Relaxed structures: amorphous Al0.9Ho0.1O1.29N0.14 on GaN

The learned potential PET-MAD made the insulator by melting and quenching. DFT then relaxed each cell, the stacks only partly.

A periodic stack with two interfaces, and hydrogen caps where the channel is cut (Al47Ga120H18Ho5N128O75), relaxed in r2SCAN:
393
Lattice="9.5674 5.5237 0 -9.5674 5.5237 0 0 0 46.5796" pbc="T T T"
Ga 6.359 5.436 0.017
Ga -9.528 5.529 0.011
Ga -6.335 5.526 0.032
Ga -4.762 2.788 0.144
Ga -4.751 8.294 0.313
N -1.596 4.598 0.604
N 1.605 4.652 0.573
N 6.403 7.316 0.59
N 0.032 7.351 0.576
N -1.566 10.139 0.626
N -0.009 1.851 0.653
N 3.194 1.859 0.656
N -7.928 4.601 0.662
N -4.736 4.644 0.662
N 4.728 4.623 0.71
N -3.132 7.431 0.705
N 3.187 7.402 0.665
Ga 0.007 7.36 2.548
Ga -3.172 1.834 2.583
Ga -0.006 1.841 2.584
Ga 3.174 1.839 2.621
Ga -4.774 4.619 2.602
Ga -1.592 4.603 2.561
Ga 1.591 4.613 2.553
Ga -3.164 7.366 2.631
Ga 3.178 7.371 2.603
Ga -1.585 10.123 2.575
Ga 1.6 10.12 2.595
Ga 4.773 4.62 2.65
N 0 0 3.237
N -4.784 2.762 3.237
N -1.595 2.762 3.237
N 1.595 2.762 3.237
N 4.784 2.762 3.237
N -6.378 5.524 3.237
N -3.189 5.524 3.237
N 0 5.524 3.237
N 3.189 5.524 3.237
N 6.378 5.524 3.237
N -1.595 8.286 3.237
N 1.595 8.286 3.237
Ga 0 0 5.194
Ga -4.784 2.762 5.194
Ga -1.595 2.762 5.194
Ga 1.595 2.762 5.194
Ga 4.784 2.762 5.194
Ga -6.378 5.524 5.194
Ga -3.189 5.524 5.194
Ga 0 5.524 5.194
Ga 3.189 5.524 5.194
Ga 6.378 5.524 5.194
Ga -1.595 8.286 5.194
Ga 1.595 8.286 5.194
N -3.189 1.841 5.835
N 0 1.841 5.835
N 3.189 1.841 5.835
N -7.973 4.603 5.835
N -4.784 4.603 5.835
N -1.595 4.603 5.835
N 1.595 4.603 5.835
N 4.784 4.603 5.835
N 7.973 4.603 5.835
N -3.189 7.365 5.835
N 0 7.365 5.835
N 3.189 7.365 5.835
Ga -3.189 1.841 7.792
Ga 0 1.841 7.792
Ga 3.189 1.841 7.792
Ga -7.973 4.603 7.792
Ga -4.784 4.603 7.792
Ga -1.595 4.603 7.792
Ga 1.595 4.603 7.792
Ga 4.784 4.603 7.792
Ga 7.973 4.603 7.792
Ga -3.189 7.365 7.792
Ga 0 7.365 7.792
Ga 3.189 7.365 7.792
N 0 0 8.432
N -4.784 2.762 8.432
N -1.595 2.762 8.432
N 1.595 2.762 8.432
N 4.784 2.762 8.432
N -6.378 5.524 8.432
N -3.189 5.524 8.432
N 0 5.524 8.432
N 3.189 5.524 8.432
N 6.378 5.524 8.432
N -1.595 8.286 8.432
N 1.595 8.286 8.432
Ga 0 0 10.389
Ga -4.784 2.762 10.389
Ga -1.595 2.762 10.389
Ga 1.595 2.762 10.389
Ga 4.784 2.762 10.389
Ga -6.378 5.524 10.389
Ga -3.189 5.524 10.389
Ga 0 5.524 10.389
Ga 3.189 5.524 10.389
Ga 6.378 5.524 10.389
Ga -1.595 8.286 10.389
Ga 1.595 8.286 10.389
N -3.189 1.841 11.029
N 0 1.841 11.029
N 3.189 1.841 11.029
N -7.973 4.603 11.029
N -4.784 4.603 11.029
N -1.595 4.603 11.029
N 1.595 4.603 11.029
N 4.784 4.603 11.029
N 7.973 4.603 11.029
N -3.189 7.365 11.029
N 0 7.365 11.029
N 3.189 7.365 11.029
H -3.189 1.841 12.049
H 0 1.841 12.049
H 3.189 1.841 12.049
H -7.973 4.603 12.049
H -1.595 4.603 12.049
H 4.784 4.603 12.049
H -3.189 7.365 12.049
H 0 7.365 12.049
H 3.189 7.365 12.049
H -3.189 1.841 16.009
H 0 1.841 16.009
H 3.189 1.841 16.009
H -7.973 4.603 16.009
H -1.595 4.603 16.009
H 4.784 4.603 16.009
H -3.189 7.365 16.009
H 0 7.365 16.009
H 3.189 7.365 16.009
N -3.189 1.841 17.029
N 0 1.841 17.029
N 3.189 1.841 17.029
N -7.973 4.603 17.029
N -4.784 4.603 17.029
N -1.595 4.603 17.029
N 1.595 4.603 17.029
N 4.784 4.603 17.029
N 7.973 4.603 17.029
N -3.189 7.365 17.029
N 0 7.365 17.029
N 3.189 7.365 17.029
Ga 0 0 17.669
Ga -4.784 2.762 17.669
Ga -1.595 2.762 17.669
Ga 1.595 2.762 17.669
Ga 4.784 2.762 17.669
Ga -6.378 5.524 17.669
Ga -3.189 5.524 17.669
Ga 0 5.524 17.669
Ga 3.189 5.524 17.669
Ga 6.378 5.524 17.669
Ga -1.595 8.286 17.669
Ga 1.595 8.286 17.669
N 0 0 19.626
N -4.784 2.762 19.626
N -1.595 2.762 19.626
N 1.595 2.762 19.626
N 4.784 2.762 19.626
N -6.378 5.524 19.626
N -3.189 5.524 19.626
N 0 5.524 19.626
N 3.189 5.524 19.626
N 6.378 5.524 19.626
N -1.595 8.286 19.626
N 1.595 8.286 19.626
Ga -3.189 1.841 20.266
Ga 0 1.841 20.266
Ga 3.189 1.841 20.266
Ga -7.973 4.603 20.266
Ga -4.784 4.603 20.266
Ga -1.595 4.603 20.266
Ga 1.595 4.603 20.266
Ga 4.784 4.603 20.266
Ga 7.973 4.603 20.266
Ga -3.189 7.365 20.266
Ga 0 7.365 20.266
Ga 3.189 7.365 20.266
N -3.189 1.841 22.223
N 0 1.841 22.223
N 3.189 1.841 22.223
N -7.973 4.603 22.223
N -4.784 4.603 22.223
N -1.595 4.603 22.223
N 1.595 4.603 22.223
N 4.784 4.603 22.223
N 7.973 4.603 22.223
N -3.189 7.365 22.223
N 0 7.365 22.223
N 3.189 7.365 22.223
Ga 0 0 22.863
Ga -4.784 2.762 22.863
Ga -1.595 2.762 22.863
Ga 1.595 2.762 22.863
Ga 4.784 2.762 22.863
Ga -6.378 5.524 22.863
Ga -3.189 5.524 22.863
Ga 0 5.524 22.863
Ga 3.189 5.524 22.863
Ga 6.378 5.524 22.863
Ga -1.595 8.286 22.863
Ga 1.595 8.286 22.863
N 0 0 24.82
N -4.784 2.762 24.82
N -1.595 2.762 24.82
N 1.595 2.762 24.82
N 4.784 2.762 24.82
N -6.378 5.524 24.82
N -3.189 5.524 24.82
N 0 5.524 24.82
N 3.189 5.524 24.82
N 6.378 5.524 24.82
N -1.595 8.286 24.82
N 1.595 8.286 24.82
Ga -4.785 4.605 25.441
Ga -1.602 4.607 25.446
Ga -6.368 7.351 25.445
Ga -0.003 1.829 25.453
Ga -7.978 4.606 25.509
Ga 1.593 4.617 25.453
Ga 4.79 4.606 25.489
Ga 7.958 4.61 25.506
Ga 6.376 7.346 25.479
Ga -3.178 7.374 25.481
Ga -0.009 7.37 25.457
Ga 3.186 7.353 25.479
N -0.009 1.811 27.404
N -4.796 4.595 27.356
N -1.643 4.601 27.386
N 1.549 4.612 27.404
N 4.765 4.573 27.43
N -6.373 7.308 27.376
N 3.172 7.305 27.436
N 6.369 7.312 27.426
N -3.162 7.383 27.443
N -0.042 7.357 27.381
N 7.919 4.625 27.454
N 1.558 10.104 27.516
Ga 1.614 2.749 27.892
Ga -1.623 2.757 27.954
Ga -3.238 5.528 28.013
Ga -0.058 5.522 28.012
Ga 1.555 8.211 28.045
Ga -4.787 8.255 28.017
Ga 4.779 8.277 27.986
Ga 3.161 5.449 28.108
Ga -6.365 5.476 28.105
Ga 9.498 5.498 28.129
Ga -1.575 8.329 28.128
Ga 6.313 5.487 28.258
O 1.592 2.677 29.741
O -4.758 2.764 29.788
O -1.432 2.888 29.814
O -0.39 5.743 29.836
O -5.013 7.957 29.836
O 3.235 4.906 29.908
O -6.04 5.222 29.922
O -3.332 5.658 29.883
O 1.482 7.907 29.87
O -1.19 8.638 29.933
O -0.38 0.33 30.001
N 6.215 5.453 30.18
Al 0.03 2.061 30.358
Al 3.117 3.096 30.719
Al -4.899 6.406 30.738
Al -0.063 7.363 30.692
Al -1.862 5.287 30.792
Al 7.839 4.906 31.01
Al 4.525 5.397 31.041
Ho 3.091 8.844 31.039
Ho -3.187 2.206 31.16
O -6.433 7.021 31.71
O -1.359 6.622 31.86
O 4.327 6.96 31.94
O 0.574 2.17 31.979
O -2.298 4.069 31.986
O 1.436 10.121 32.039
O 3.993 4.015 32.095
O -3.924 6.583 32.319
Al -7.885 6.297 32.351
O 7.551 6.253 32.368
O 0.962 7.489 32.397
O -1.413 9.184 32.398
Al -2.446 7.636 32.766
O -5.162 3.803 32.973
Al 0.338 9.103 32.968
O 0.21 4.588 33.26
Al -1.519 4.284 33.537
Al -4.334 5.28 33.548
Al 1.165 6.049 33.521
Al 0.599 2.749 33.689
Al 4.141 7.573 33.699
Al 3.45 4.144 33.791
O 2.905 5.83 33.781
O 1.029 0.948 33.967
Al 7.396 6.706 34.107
O -1.161 2.693 34.208
O 2.179 3.111 34.373
O -2.719 5.199 34.389
O 5.651 6.977 34.433
O -2.468 7.933 34.525
N 0.337 9.296 34.777
O -4.897 6.193 34.93
O 0.623 6.552 35.084
O 4.423 3.982 35.235
O 3.172 7.898 35.215
Al -9.152 5.568 35.299
Al -1.522 9.288 35.323
N 8.08 5.67 35.467
Al -3.174 6.53 35.614
Al 1.469 8.089 35.604
Ho 4.415 5.894 36.114
Ho -6.148 7.49 36.09
O -8.059 6.067 36.535
Al 0.017 6.216 36.72
O -1.735 6.223 36.77
O -1.615 8.891 37.021
O -3.939 7.342 37.072
O 0.751 7.818 37.207
Al 7.681 6.084 37.323
O 6.073 5.335 37.472
O 0.899 5.153 37.661
Al -2.37 7.53 37.84
O 3.591 5.43 38.091
Al -0.179 9.105 38.137
O -2.187 2.045 38.185
O 9.073 5.385 38.175
O -6.671 7.117 38.203
Al -8.233 5.932 38.331
O 1.458 9.656 38.719
Al 5.132 5.095 38.913
Al 1.964 5.607 38.923
O -1.212 7.822 39.251
Al 3.156 2.709 39.444
Al -2.867 2.167 39.74
O 4.8 3.529 39.705
O 2.096 4.03 39.818
O 2.79 7.142 39.83
O 1.264 1.097 40.069
Al 2.061 8.752 40.064
O -3.89 3.408 40.297
N 5.67 6.129 40.371
O 0.659 5.864 40.537
O -6.438 4.461 40.626
Al -0.438 7.204 40.793
O -1.495 1.647 41.126
Al 3.965 6.652 41.102
O 3.322 2.196 41.162
O 0.699 8.55 41.205
Al 0.26 1.758 41.343
Al -6.847 6.055 41.297
Al 1.592 4.639 41.396
Al 4.355 3.582 41.458
Al -4.903 4.036 41.527
Al 6.948 5.938 41.73
N 3.38 5.094 42.047
O 0.457 3.411 42.181
O -5.381 5.672 42.304
O -1.32 6.956 42.268
O 3.708 7.977 42.329
O 7.868 4.67 42.547
O -8.273 6.149 42.482
O 5.403 3.617 42.848
O -3.719 4.031 42.923
O 5.929 6.549 43.104
Ho 0.244 9.292 43.233
Al 4.67 5.181 43.596
Al -2.638 9.268 43.747
Al -3.288 2.632 43.815
Al -4.611 5.411 43.813
Al -1.6 6.517 43.924
Al -0.001 3.57 43.958
Al 3.344 7.653 44.036
Al -7.864 6.486 44.187
O -1.644 2.801 44.576
O -0.291 5.287 44.564
N -1.367 8.274 44.606
O 1.839 8.308 44.637
N 1.408 2.68 44.69
O -6.265 5.716 44.746
N -3.21 6.048 44.712
O 3.503 5.966 44.716
O -9.138 5.399 44.804
O -4.759 2.795 44.875
O 5.985 4.727 44.918
Ga -1.578 2.751 46.535
Ga 1.593 2.792 46.518
Ga -0.015 5.513 46.483
Ga -3.162 5.606 46.501
Ga -1.549 8.313 46.472
Ga 1.608 8.317 46.516
Ga 3.203 5.589 46.561

A periodic stack with two interfaces, and hydrogen caps where the channel is cut (Al47Ga120H18Ho5N128O75), relaxed in r2SCAN:
393
Lattice="9.5674 5.5237 0 -9.5674 5.5237 0 0 0 47.3998" pbc="T T T"
Ga -4.754 2.819 0.019
Ga -1.607 2.765 0.029
Ga -6.384 5.527 0.044
Ga 0.006 5.527 0.046
Ga 6.413 5.491 0.041
Ga 3.213 5.56 0.242
Ga -3.177 5.567 0.313
N -3.188 7.439 0.494
N 1.562 10.096 0.515
N 3.187 1.851 0.635
N 1.623 4.59 0.648
N 0.007 7.368 0.611
N 6.373 7.363 0.622
N -0.015 1.862 0.654
N -4.772 4.638 0.7
N -1.59 4.632 0.709
N 4.783 4.605 0.665
N 3.255 7.403 0.707
N -1.576 10.102 0.671
Ga 1.574 10.121 2.52
Ga 0.001 1.834 2.579
Ga 3.191 1.851 2.566
Ga -4.796 4.602 2.647
Ga -1.582 4.598 2.647
Ga 1.594 4.59 2.613
Ga 4.793 4.595 2.603
Ga -3.188 7.411 2.551
Ga -0.003 7.376 2.56
Ga 3.194 7.381 2.634
Ga 6.378 7.36 2.582
Ga -1.582 10.123 2.577
N 0 0 3.237
N -4.784 2.762 3.237
N -1.595 2.762 3.237
N 1.595 2.762 3.237
N 4.784 2.762 3.237
N -6.378 5.524 3.237
N -3.189 5.524 3.237
N 0 5.524 3.237
N 3.189 5.524 3.237
N 6.378 5.524 3.237
N -1.595 8.286 3.237
N 1.595 8.286 3.237
Ga 0 0 5.194
Ga -4.784 2.762 5.194
Ga -1.595 2.762 5.194
Ga 1.595 2.762 5.194
Ga 4.784 2.762 5.194
Ga -6.378 5.524 5.194
Ga -3.189 5.524 5.194
Ga 0 5.524 5.194
Ga 3.189 5.524 5.194
Ga 6.378 5.524 5.194
Ga -1.595 8.286 5.194
Ga 1.595 8.286 5.194
N -3.189 1.841 5.834
N 0 1.841 5.834
N 3.189 1.841 5.834
N -7.973 4.603 5.834
N -4.784 4.603 5.834
N -1.595 4.603 5.834
N 1.595 4.603 5.834
N 4.784 4.603 5.834
N 7.973 4.603 5.834
N -3.189 7.365 5.834
N 0 7.365 5.834
N 3.189 7.365 5.834
Ga -3.189 1.841 7.792
Ga 0 1.841 7.792
Ga 3.189 1.841 7.792
Ga -7.973 4.603 7.792
Ga -4.784 4.603 7.792
Ga -1.595 4.603 7.792
Ga 1.595 4.603 7.792
Ga 4.784 4.603 7.792
Ga 7.973 4.603 7.792
Ga -3.189 7.365 7.792
Ga 0 7.365 7.792
Ga 3.189 7.365 7.792
N 0 0 8.432
N -4.784 2.762 8.432
N -1.595 2.762 8.432
N 1.595 2.762 8.432
N 4.784 2.762 8.432
N -6.378 5.524 8.432
N -3.189 5.524 8.432
N 0 5.524 8.432
N 3.189 5.524 8.432
N 6.378 5.524 8.432
N -1.595 8.286 8.432
N 1.595 8.286 8.432
Ga 0 0 10.389
Ga -4.784 2.762 10.389
Ga -1.595 2.762 10.389
Ga 1.595 2.762 10.389
Ga 4.784 2.762 10.389
Ga -6.378 5.524 10.389
Ga -3.189 5.524 10.389
Ga 0 5.524 10.389
Ga 3.189 5.524 10.389
Ga 6.378 5.524 10.389
Ga -1.595 8.286 10.389
Ga 1.595 8.286 10.389
N -3.189 1.841 11.029
N 0 1.841 11.029
N 3.189 1.841 11.029
N -7.973 4.603 11.029
N -4.784 4.603 11.029
N -1.595 4.603 11.029
N 1.595 4.603 11.029
N 4.784 4.603 11.029
N 7.973 4.603 11.029
N -3.189 7.365 11.029
N 0 7.365 11.029
N 3.189 7.365 11.029
H -3.189 1.841 12.049
H 0 1.841 12.049
H 3.189 1.841 12.049
H -7.973 4.603 12.049
H -1.595 4.603 12.049
H 4.784 4.603 12.049
H -3.189 7.365 12.049
H 0 7.365 12.049
H 3.189 7.365 12.049
H -3.189 1.841 16.009
H 0 1.841 16.009
H 3.189 1.841 16.009
H -7.973 4.603 16.009
H -1.595 4.603 16.009
H 4.784 4.603 16.009
H -3.189 7.365 16.009
H 0 7.365 16.009
H 3.189 7.365 16.009
N -3.189 1.841 17.029
N 0 1.841 17.029
N 3.189 1.841 17.029
N -7.973 4.603 17.029
N -4.784 4.603 17.029
N -1.595 4.603 17.029
N 1.595 4.603 17.029
N 4.784 4.603 17.029
N 7.973 4.603 17.029
N -3.189 7.365 17.029
N 0 7.365 17.029
N 3.189 7.365 17.029
Ga 0 0 17.669
Ga -4.784 2.762 17.669
Ga -1.595 2.762 17.669
Ga 1.595 2.762 17.669
Ga 4.784 2.762 17.669
Ga -6.378 5.524 17.669
Ga -3.189 5.524 17.669
Ga 0 5.524 17.669
Ga 3.189 5.524 17.669
Ga 6.378 5.524 17.669
Ga -1.595 8.286 17.669
Ga 1.595 8.286 17.669
N 0 0 19.626
N -4.784 2.762 19.626
N -1.595 2.762 19.626
N 1.595 2.762 19.626
N 4.784 2.762 19.626
N -6.378 5.524 19.626
N -3.189 5.524 19.626
N 0 5.524 19.626
N 3.189 5.524 19.626
N 6.378 5.524 19.626
N -1.595 8.286 19.626
N 1.595 8.286 19.626
Ga -3.189 1.841 20.266
Ga 0 1.841 20.266
Ga 3.189 1.841 20.266
Ga -7.973 4.603 20.266
Ga -4.784 4.603 20.266
Ga -1.595 4.603 20.266
Ga 1.595 4.603 20.266
Ga 4.784 4.603 20.266
Ga 7.973 4.603 20.266
Ga -3.189 7.365 20.266
Ga 0 7.365 20.266
Ga 3.189 7.365 20.266
N -3.189 1.841 22.223
N 0 1.841 22.223
N 3.189 1.841 22.223
N -7.973 4.603 22.223
N -4.784 4.603 22.223
N -1.595 4.603 22.223
N 1.595 4.603 22.223
N 4.784 4.603 22.223
N 7.973 4.603 22.223
N -3.189 7.365 22.223
N 0 7.365 22.223
N 3.189 7.365 22.223
Ga 0 0 22.863
Ga -4.784 2.762 22.863
Ga -1.595 2.762 22.863
Ga 1.595 2.762 22.863
Ga 4.784 2.762 22.863
Ga -6.378 5.524 22.863
Ga -3.189 5.524 22.863
Ga 0 5.524 22.863
Ga 3.189 5.524 22.863
Ga 6.378 5.524 22.863
Ga -1.595 8.286 22.863
Ga 1.595 8.286 22.863
N 0 0 24.82
N -4.784 2.762 24.82
N -1.595 2.762 24.82
N 1.595 2.762 24.82
N 4.784 2.762 24.82
N -6.378 5.524 24.82
N -3.189 5.524 24.82
N 0 5.524 24.82
N 3.189 5.524 24.82
N 6.378 5.524 24.82
N -1.595 8.286 24.82
N 1.595 8.286 24.82
Ga 1.608 4.604 25.442
Ga -3.169 7.381 25.403
Ga 0.001 7.376 25.444
Ga -0.014 1.847 25.491
Ga -4.8 4.601 25.467
Ga -1.612 4.598 25.482
Ga 4.779 4.588 25.497
Ga 7.973 4.604 25.491
Ga -6.378 7.356 25.464
Ga 3.181 7.356 25.459
Ga 6.382 7.359 25.49
Ga 1.589 10.126 25.491
N -3.076 7.428 27.298
N -4.83 4.59 27.416
N 1.606 4.596 27.372
N 7.969 4.618 27.445
N -6.388 7.332 27.423
N 3.176 7.313 27.384
N 0.02 7.36 27.367
N 1.562 10.122 27.435
N -0.051 1.895 27.464
N 4.76 4.499 27.467
N -1.674 4.618 27.486
N 6.366 7.328 27.464
Ga 0.004 5.518 27.903
Ga 1.599 2.782 27.994
Ga -3.293 5.639 27.988
Ga -4.721 8.107 28.013
Ga 4.737 8.251 28.007
Ga -0.028 0.022 28.103
Ga -6.407 5.513 28.149
Ga 3.187 5.499 28.111
Ga 6.335 5.462 28.1
Ga -1.523 8.302 28.08
Ga 1.609 8.262 28.054
Ga -1.678 2.772 28.173
O -4.301 6.579 29.362
O 0.175 5.5 29.748
O 4.575 8.202 29.811
O -0.13 0.315 29.934
O 1.66 2.741 29.869
O 3.212 5.289 29.941
O 6.227 5.26 29.914
O 1.57 8.054 29.879
O -1.188 8.291 29.915
O -6.916 5.484 29.955
O -2 3.118 30.117
Al 0.122 7.205 30.517
Al 1.363 1.084 30.583
Al -0.968 4.53 30.777
Al 2.054 4.173 30.926
Al -3.667 2.805 30.957
O -2.112 5.76 31.005
Al -3.81 6.017 30.959
Al 4.842 5.171 31.147
Ho 2.988 9.249 31.216
Ho 7.953 4.595 31.26
O -4.318 4.367 31.538
O 3.504 4.044 31.898
O 0.396 4.084 31.863
O 5.422 6.845 31.953
O 5.941 4.068 32.162
O 0.351 6.822 32.163
O -4.546 6.884 32.238
O 1.441 1.24 32.258
O 0.842 9.5 32.349
Al 4.658 2.983 32.798
O 7.862 5.85 33.034
O -6.37 4.735 33.25
Al -7.995 5.367 33.24
Al 0.662 8.016 33.376
Al 6.425 6.833 33.49
Al 0.188 4.335 33.615
O -3.142 3.112 33.655
Ho -4.391 5.273 33.77
O 3.886 2.833 34.3
O -1.338 5.159 34.305
O -0.861 8.324 34.264
O -0.412 2.833 34.449
O 1.645 4.649 34.448
O 1.962 7.51 34.384
O -8.886 5.557 34.719
O -3.314 7 34.708
Al -1.979 3.55 34.876
Ho 8.172 4.848 34.934
Al -1.542 6.887 35.075
O 6.444 6.245 35.15
Al 0.387 1.587 35.407
Al 2.905 3.633 35.431
Al 1.77 6.166 35.439
O 1.714 2.389 36.206
O 0.141 6.411 36.157
O 2.991 5.222 36.37
Al -3.901 7.258 36.416
O -0.903 1.091 36.526
O -2.605 3.17 36.467
O -4.15 5.531 36.705
O -2.084 7.474 36.81
Al 6.746 6.831 36.923
N 4.285 2.898 37.046
Al 2.805 1.981 37.623
Al 4.219 4.712 37.596
O 5.564 5.758 37.616
Al -0.819 6.509 37.621
Al -3.266 4.407 37.744
Ho -0.522 2.84 38.094
N -1.473 4.905 38.279
O -6.736 5.973 38.439
O -2.229 1.823 38.645
O 2.225 8.924 38.623
O 1.562 2.592 38.824
N -4.333 3.646 39.023
Al -5.991 4.401 39.111
O 3.268 4.797 39.155
O -0.021 6.937 39.203
Al 1.308 8.031 39.702
Al -3.449 2.271 39.826
Al -0.905 5.468 39.978
Al -7.673 6.381 39.989
Al 2.115 3.707 40.21
Al 3.614 5.901 40.492
O 0.331 0.459 40.606
N 0.357 4.261 40.801
O -6.285 5.265 40.758
O 5.207 6.497 40.788
O 2.562 7.27 40.794
O -1.944 9.5 40.897
O 2.682 2.205 40.952
O 0.855 8.924 41.177
O -2.315 2.173 41.335
N -2.104 5.16 41.283
Al -0.406 10.131 41.391
O 2.828 4.815 41.602
Al -1.271 3.592 41.676
Al -5.741 6.682 41.688
O -4.113 7.34 41.827
Al -2.928 8.781 42.114
Al 1.212 5.196 42.225
Al 6.246 6.436 42.249
Al 2.019 8.173 42.261
Al -2.954 6.079 42.5
O -2.035 7.479 43.096
N 6.229 4.759 43.171
N 0.969 6.925 43.183
O -0.522 9.752 43.251
O -1.181 3.41 43.424
O -6.191 6.364 43.368
O 3.261 8.855 43.422
O 5.75 7.527 43.615
O 1.356 4.37 43.76
O -3.731 4.919 43.784
Al -0.504 8.004 43.761
Al -5.537 4.853 44.187
Al -2.813 3.357 44.279
Al 4.097 7.594 44.451
Al 4.975 4.591 44.578
Al 7.874 4.743 44.631
O 3.643 5.878 44.612
Al 1.648 5.989 44.689
Al 3.002 1.844 44.841
Al 0.048 3.62 44.752
N 4.263 3.066 45.357
O -1.187 8.557 45.411
O 1.38 2.47 45.517
O -4.755 3.219 45.602
O -6.209 5.716 45.635
O 8.91 5.819 45.567
O -1.67 3.25 45.683
O 6.321 5.093 45.676
O 0.235 5.255 45.664
O 2.049 7.457 45.689
Ga -0.076 0.045 47.239
Ga 4.71 2.828 47.158
Ga -1.52 8.337 47.238
Ga 1.633 8.208 47.299
Ga 1.581 2.727 47.378
